Relaxed structures: P63/mmc AuSn(10-11) on F-43m GaN(100)

2 cells of AuSn(10-11) on 6 of GaN(100), with [1-210] along [001]; the film is strained by +3.7% and +0.2% in the plane and −2.4% along its normal. The learned potential PET-MAD placed the film on the substrate, for up to three pairs of terminations. DFT then relaxed up to 6 Å on each side of the interface, with the rest of the substrate held and the rest of the film rigid, and the same atoms of each slab alone.

The interface (16 Au, 54 Ga, 54 N and 16 Sn atoms), relaxed in r2SCAN+rVV10:
140
Lattice="3.1795 3.1795 0 -9.5386 9.5386 0 0 0 44.8" pbc="T T F"
Ga -1.588 4.769 6.961
Ga -4.768 7.948 6.961
Ga -7.947 11.128 6.961
N -0.079 1.592 7.523
N -3.258 4.771 7.523
N 0.078 4.771 7.529
N -6.438 7.951 7.523
N -3.102 7.95 7.529
N -6.281 11.13 7.529
Ga -0.001 0.003 8.656
Ga -3.18 3.183 8.656
Ga 0.001 3.18 8.656
Ga -6.36 6.362 8.656
Ga -3.178 6.359 8.656
Ga -6.358 9.539 8.656
N -1.589 3.177 9.784
N 1.59 3.185 9.785
N -4.769 6.356 9.784
N -1.59 6.364 9.785
N -7.949 9.536 9.784
N -4.769 9.544 9.785
Ga -1.589 1.591 10.906
Ga 1.59 1.591 10.905
Ga -4.768 4.77 10.906
Ga -1.589 4.771 10.905
Ga -7.948 7.95 10.906
Ga -4.769 7.95 10.905
N 0 1.59 12.025
N -3.179 4.769 12.025
N 0 4.769 12.025
N -6.359 7.949 12.025
N -3.179 7.949 12.025
N -6.359 11.128 12.025
Ga 0 0 13.149
Ga -3.18 3.179 13.149
Ga 0 3.179 13.149
Ga -6.359 6.359 13.149
Ga -3.179 6.359 13.149
Ga -6.359 9.539 13.149
N -1.59 3.179 14.273
N 1.59 3.179 14.273
N -4.769 6.359 14.273
N -1.59 6.359 14.273
N -7.949 9.539 14.273
N -4.769 9.539 14.273
Ga -1.59 1.59 15.397
Ga 1.59 1.59 15.397
Ga -4.769 4.769 15.397
Ga -1.59 4.769 15.397
Ga -7.949 7.949 15.397
Ga -4.769 7.949 15.397
N 0 1.59 16.521
N -3.179 4.769 16.521
N 0 4.769 16.521
N -6.359 7.949 16.521
N -3.179 7.949 16.521
N -6.359 11.128 16.521
Ga 0 0 17.645
Ga -3.179 3.179 17.645
Ga 0 3.179 17.645
Ga -6.359 6.359 17.645
Ga -3.179 6.359 17.645
Ga -6.359 9.539 17.645
N -1.59 3.179 18.769
N 1.59 3.179 18.769
N -4.769 6.359 18.769
N -1.59 6.359 18.769
N -7.949 9.539 18.769
N -4.769 9.539 18.769
Ga -1.59 1.59 19.894
Ga 1.59 1.59 19.894
Ga -4.769 4.769 19.894
Ga -1.59 4.769 19.894
Ga -7.949 7.949 19.894
Ga -4.769 7.949 19.894
N 0.001 1.589 21.015
N -3.181 4.768 21.014
N -0.001 4.766 21.012
N -3.178 7.948 21.014
N -6.359 7.95 21.014
N -6.359 11.126 21.017
Ga -0.007 3.179 22.132
Ga -6.35 6.36 22.131
Ga -3.183 6.358 22.133
Ga -0.005 6.355 22.128
Ga -9.537 9.537 22.133
Ga -6.356 9.536 22.137
N -1.591 6.349 23.248
N -4.759 9.533 23.247
N -1.599 3.174 23.254
N 1.587 3.187 23.25
N -4.767 6.364 23.261
N -7.95 9.533 23.26
Ga 1.585 1.6 24.359
Ga -1.615 4.763 24.372
Ga 1.571 4.768 24.378
Ga -7.927 7.928 24.373
Ga -1.594 7.939 24.366
Ga -4.74 7.962 24.39
N -0.008 1.624 25.481
N -0.024 4.744 25.494
N -3.192 4.783 25.492
N -3.153 7.929 25.506
N -6.346 7.952 25.494
N -6.361 11.098 25.466
Ga -0.087 3.176 26.636
Ga -6.393 9.528 26.61
Ga -3.314 6.366 26.69
Sn -5.998 6.356 26.947
Sn -0.141 6.362 26.903
Sn -9.344 9.529 26.871
Au 1.414 3.349 28.634
Au -4.836 9.302 28.568
Au -1.462 3.162 28.739
Au -2.005 6.145 28.838
Sn -7.477 10.006 29.234
Sn -3.248 7.994 30.472
Sn -0.237 1.702 30.724
Au -0.037 4.931 30.698
Au -6.074 8.116 30.795
Sn -2.864 4.507 30.988
Sn -5.589 11.046 31.192
Au 1.594 3.044 32.307
Au -4.765 6.224 32.307
Sn -0.214 4.851 33.638
Sn -6.574 8.03 33.638
Au -3.102 4.559 33.842
Au -6.281 10.918 33.842
Sn 0.409 1.052 33.973
Sn -2.771 7.411 33.973
Au -1.389 2.847 35.278
Au -4.569 9.206 35.278
Sn -3.299 4.746 36.614
Sn -6.479 11.105 36.614
Au 0.236 1.215 36.869
Au -2.944 7.574 36.869
Sn 0.667 3.967 37.085
Sn -5.692 7.147 37.085
Au -1.11 5.735 37.863
Au -7.469 8.914 37.863

The strained slab of P63/mmc AuSn(10-11) alone (16 Au and 16 Sn atoms), relaxed in r2SCAN+rVV10:
32
Lattice="3.1795 3.1795 0 -9.5386 9.5386 0 0 0 24" pbc="T T F"
Sn -3.69 4.88 6.851
Sn -6.87 11.239 6.851
Sn -0.582 3.898 7.26
Sn -6.945 7.074 7.261
Au -1.102 1.162 7.378
Au -4.286 7.518 7.381
Au -1.81 6.239 8.459
Au -8.168 9.419 8.459
Sn -0.233 1.714 9.935
Sn -3.412 8.073 9.935
Au -0.128 4.544 10.04
Au -6.487 7.724 10.04
Sn -3.012 4.258 10.168
Sn -6.192 10.617 10.168
Au 1.684 3.027 11.57
Au -4.675 6.207 11.57
Sn -0.124 4.834 12.901
Sn -6.483 8.014 12.901
Au -3.011 4.542 13.105
Au -6.191 10.901 13.105
Sn 0.499 1.035 13.236
Sn -2.68 7.394 13.236
Au -1.299 2.83 14.541
Au -4.478 9.189 14.541
Sn -3.209 4.729 15.877
Sn -6.388 11.088 15.877
Au 0.326 1.198 16.132
Au -2.853 7.557 16.132
Sn 0.758 3.951 16.348
Sn -5.601 7.13 16.348
Au -1.019 5.718 17.126
Au -7.378 8.897 17.126

The interface (16 Au, 54 Ga, 54 N and 16 Sn atoms), relaxed in r2SCAN+rVV10:
140
Lattice="3.1795 3.1795 0 -9.5386 9.5386 0 0 0 44.8" pbc="T T F"
N -0.064 1.591 6.513
N -3.243 4.771 6.513
N -6.423 7.95 6.513
Ga 0.005 0.264 7.724
Ga 0.005 2.916 7.729
Ga -3.174 3.443 7.724
Ga -3.174 6.096 7.729
Ga -6.354 6.623 7.724
Ga -6.354 9.275 7.729
N -1.59 3.184 8.831
N 1.591 3.177 8.832
N -4.769 6.364 8.831
N -1.588 6.356 8.832
N -7.949 9.543 8.831
N -4.768 9.536 8.832
Ga -1.572 4.77 9.969
Ga 1.573 4.77 9.964
Ga -4.752 7.95 9.969
Ga -1.607 7.949 9.964
Ga -7.931 11.129 9.969
Ga -4.786 11.129 9.964
N 0 1.59 11.072
N -3.18 4.77 11.072
N 0.001 4.77 11.086
N -6.36 7.949 11.072
N -3.179 7.949 11.086
N -6.358 11.129 11.086
Ga 0 0 12.206
Ga -3.18 3.179 12.206
Ga 0 3.179 12.206
Ga -6.359 6.359 12.206
Ga -3.179 6.359 12.206
Ga -6.359 9.539 12.206
N -1.59 3.179 13.33
N 1.59 3.179 13.33
N -4.769 6.359 13.33
N -1.59 6.359 13.33
N -7.949 9.539 13.33
N -4.769 9.539 13.33
Ga -1.59 1.59 14.454
Ga 1.59 1.59 14.454
Ga -4.769 4.769 14.454
Ga -1.59 4.769 14.454
Ga -7.949 7.949 14.454
Ga -4.769 7.949 14.454
N 0 1.59 15.578
N -3.179 4.769 15.578
N 0 4.769 15.578
N -6.359 7.949 15.578
N -3.179 7.949 15.578
N -6.359 11.128 15.578
Ga 0 0 16.702
Ga -3.179 3.179 16.702
Ga 0 3.179 16.702
Ga -6.359 6.359 16.702
Ga -3.179 6.359 16.702
Ga -6.359 9.539 16.702
N -1.59 3.179 17.826
N 1.59 3.179 17.826
N -4.769 6.359 17.826
N -1.59 6.359 17.826
N -7.949 9.539 17.826
N -4.769 9.539 17.826
Ga -1.59 1.59 18.951
Ga 1.59 1.59 18.951
Ga -4.769 4.769 18.951
Ga -1.59 4.769 18.951
Ga -7.949 7.949 18.951
Ga -4.769 7.949 18.951
N 0 1.59 20.075
N -3.179 4.769 20.075
N 0 4.769 20.075
N -6.359 7.949 20.075
N -3.179 7.949 20.075
N -6.359 11.128 20.075
Ga 0.008 3.183 21.184
Ga -3.189 6.361 21.198
Ga -0.005 6.362 21.193
Ga -9.531 9.532 21.187
Ga -6.354 9.534 21.201
Ga -3.183 9.541 21.204
N -1.584 3.193 22.288
N 1.599 3.171 22.294
N -4.776 6.369 22.332
N -1.6 6.375 22.316
N -7.947 9.514 22.31
N -4.768 9.534 22.338
Ga -1.551 1.599 23.389
Ga -1.579 4.774 23.416
Ga -1.603 7.958 23.449
Ga -7.958 11.111 23.409
Ga -4.773 7.951 23.472
Ga -4.79 11.123 23.467
N 0.014 1.579 24.536
N -3.182 4.778 24.538
N 0.039 4.77 24.471
N -6.361 7.947 24.589
N -3.179 7.951 24.618
N -6.406 11.13 24.555
Ga -3.04 3.16 25.592
Ga 0.17 3.193 25.646
Ga 2.991 3.194 25.729
Ga -3.162 6.343 25.724
Ga -6.532 9.548 25.68
Ga -3.182 9.538 25.763
N -1.446 3.261 26.662
N -4.734 6.309 26.829
N -8.123 9.425 26.8
Au -1.473 5.423 27.422
Au -4.898 10.327 27.493
Sn 1.253 4.891 28.072
Sn -4.148 4.706 28.291
Sn -5.291 7.773 28.343
Sn -7.566 10.761 28.36
Au -0.049 2.281 29.9
Au -3.163 8.76 29.871
Sn -1.717 4.162 30.946
Sn -5.03 10.44 31.01
Au -1.371 6.985 31.148
Au -7.874 9.98 31.149
Sn 1.996 3.373 31.522
Sn -4.216 6.665 31.503
Au 0.205 5.318 32.758
Au -6.154 8.498 32.758
Sn -1.603 7.125 34.089
Sn -7.962 10.304 34.089
Au 1.869 3.653 34.293
Au -4.49 6.833 34.293
Sn -0.98 3.325 34.424
Sn -4.16 9.684 34.424
Au -2.778 5.121 35.729
Au -5.957 11.48 35.729
Sn 1.671 3.84 37.065
Sn -4.688 7.02 37.065
Au -1.153 3.489 37.32
Au -4.332 9.848 37.32
Sn -0.722 6.241 37.536
Sn -7.081 9.421 37.536
Au 0.681 1.649 38.314
Au -2.498 8.008 38.314

The interface (16 Au, 54 Ga, 54 N and 16 Sn atoms), relaxed in r2SCAN+rVV10:
140
Lattice="3.1795 3.1795 0 -9.5386 9.5386 0 0 0 44.8" pbc="T T F"
N -0.064 1.591 6.619
N -3.243 4.771 6.619
N -6.423 7.95 6.619
Ga 0.005 0.264 7.83
Ga 0.005 2.916 7.835
Ga -3.174 3.443 7.83
Ga -3.174 6.096 7.835
Ga -6.354 6.623 7.83
Ga -6.354 9.275 7.835
N -1.59 3.184 8.937
N 1.591 3.177 8.938
N -4.769 6.364 8.937
N -1.588 6.356 8.938
N -7.949 9.543 8.937
N -4.768 9.536 8.938
Ga -1.572 4.77 10.075
Ga 1.573 4.77 10.07
Ga -4.752 7.95 10.075
Ga -1.607 7.949 10.07
Ga -7.931 11.129 10.075
Ga -4.786 11.129 10.07
N 0 1.59 11.177
N -3.18 4.77 11.177
N 0.001 4.77 11.192
N -6.36 7.949 11.177
N -3.179 7.949 11.192
N -6.358 11.129 11.192
Ga 0 0 12.312
Ga -3.18 3.179 12.312
Ga 0 3.179 12.312
Ga -6.359 6.359 12.312
Ga -3.179 6.359 12.312
Ga -6.359 9.539 12.312
N -1.59 3.179 13.436
N 1.59 3.179 13.436
N -4.769 6.359 13.436
N -1.59 6.359 13.436
N -7.949 9.539 13.436
N -4.769 9.539 13.436
Ga -1.59 1.59 14.56
Ga 1.59 1.59 14.56
Ga -4.769 4.769 14.56
Ga -1.59 4.769 14.56
Ga -7.949 7.949 14.56
Ga -4.769 7.949 14.56
N 0 1.59 15.684
N -3.179 4.769 15.684
N 0 4.769 15.684
N -6.359 7.949 15.684
N -3.179 7.949 15.684
N -6.359 11.128 15.684
Ga 0 0 16.808
Ga -3.179 3.179 16.808
Ga 0 3.179 16.808
Ga -6.359 6.359 16.808
Ga -3.179 6.359 16.808
Ga -6.359 9.539 16.808
N -1.59 3.179 17.932
N 1.59 3.179 17.932
N -4.769 6.359 17.932
N -1.59 6.359 17.932
N -7.949 9.539 17.932
N -4.769 9.539 17.932
Ga -1.59 1.59 19.056
Ga 1.59 1.59 19.056
Ga -4.769 4.769 19.056
Ga -1.59 4.769 19.056
Ga -7.949 7.949 19.056
Ga -4.769 7.949 19.056
N 0 1.59 20.18
N -3.179 4.769 20.18
N 0 4.769 20.18
N -6.359 7.949 20.18
N -3.179 7.949 20.18
N -6.359 11.128 20.18
Ga 0.001 3.177 21.291
Ga -3.193 6.362 21.305
Ga -0.011 6.362 21.295
Ga -9.528 9.534 21.3
Ga -6.348 9.537 21.308
Ga -3.182 9.539 21.31
N -1.594 3.173 22.396
N 1.592 3.176 22.405
N -4.777 6.363 22.436
N -1.601 6.376 22.418
N -7.938 9.521 22.422
N -4.764 9.54 22.442
Ga -1.597 4.767 23.498
Ga 1.584 4.766 23.515
Ga -7.939 11.119 23.516
Ga -7.924 7.947 23.581
Ga -4.776 7.95 23.573
Ga -1.611 7.957 23.567
N 0.006 1.589 24.616
N -3.157 4.75 24.632
N -0.023 4.762 24.62
N -6.376 11.13 24.649
N -6.333 7.947 24.728
N -3.203 7.955 24.704
Ga -0.051 3.164 25.741
Ga -3.137 3.157 25.757
Ga -3.192 6.323 25.776
Ga -9.531 9.535 25.753
Ga -3.184 9.529 25.919
Ga -6.346 9.564 25.851
N -1.602 2.993 26.863
N -4.73 6.034 26.873
N -7.971 9.499 26.862
Au 1.519 3.888 27.59
Au -1.537 6.864 27.64
Au -4.802 10.479 27.659
Sn 0.981 1.302 28.427
Sn -1.154 4.293 28.51
Sn -4.081 6.459 28.81
Sn -6.371 8.814 29.581
Au -3.508 9.06 29.652
Au -6.405 11.728 29.898
Au -3.299 4.145 30.189
Sn 1.111 2.956 31.717
Sn -5.109 5.778 31.848
Au -1.724 2.582 31.946
Sn -1.355 5.423 32.036
Au -5.198 8.688 32.086
Sn -8.021 8.271 32.197
Au -0.058 0.824 33.456
Au -3.238 7.183 33.456
Sn -1.839 2.608 34.852
Sn -5.019 8.967 34.852
Au -1.546 5.489 34.981
Au -7.905 8.669 34.981
Sn 1.934 2.012 35.127
Sn -4.425 5.191 35.127
Au 0.155 3.796 36.562
Au -6.204 6.975 36.562
Au -4.338 5.104 37.905
Sn -1.647 5.592 37.857
Sn -8.006 8.771 37.857
Au -7.518 11.463 37.905
Sn -0.875 1.647 38.158
Sn -4.054 8.006 38.158

The strained slab of P63/mmc AuSn(10-11) alone (16 Au and 16 Sn atoms), relaxed in r2SCAN+rVV10:
32
Lattice="3.1795 3.1795 0 -9.5386 9.5386 0 0 0 24" pbc="T T F"
Au -0.574 4.51 7.017
Au -6.931 7.692 7.017
Sn -2.354 6.293 7.653
Sn -8.714 9.471 7.653
Au 1.291 2.646 7.88
Au -5.067 5.827 7.88
Sn -1.49 2.247 8.113
Sn -4.668 8.608 8.113
Au -3.431 4.187 9.446
Au -6.611 10.547 9.445
Sn 1.145 2.786 10.785
Sn -5.214 5.965 10.785
Au -1.721 2.474 10.888
Au -4.9 8.834 10.888
Sn -1.432 5.366 11.028
Sn -7.791 8.546 11.028
Au -0.055 0.804 12.417
Au -3.235 7.163 12.417
Sn -1.836 2.588 13.813
Sn -5.015 8.947 13.813
Au -1.543 5.47 13.942
Au -7.902 8.649 13.942
Sn 1.938 1.992 14.088
Sn -4.421 5.171 14.088
Au 0.159 3.776 15.524
Au -6.2 6.955 15.524
Sn -1.643 5.572 16.818
Sn -8.002 8.751 16.818
Au -4.335 5.084 16.866
Au -7.515 11.443 16.866
Sn -0.871 1.627 17.119
Sn -4.051 7.986 17.119
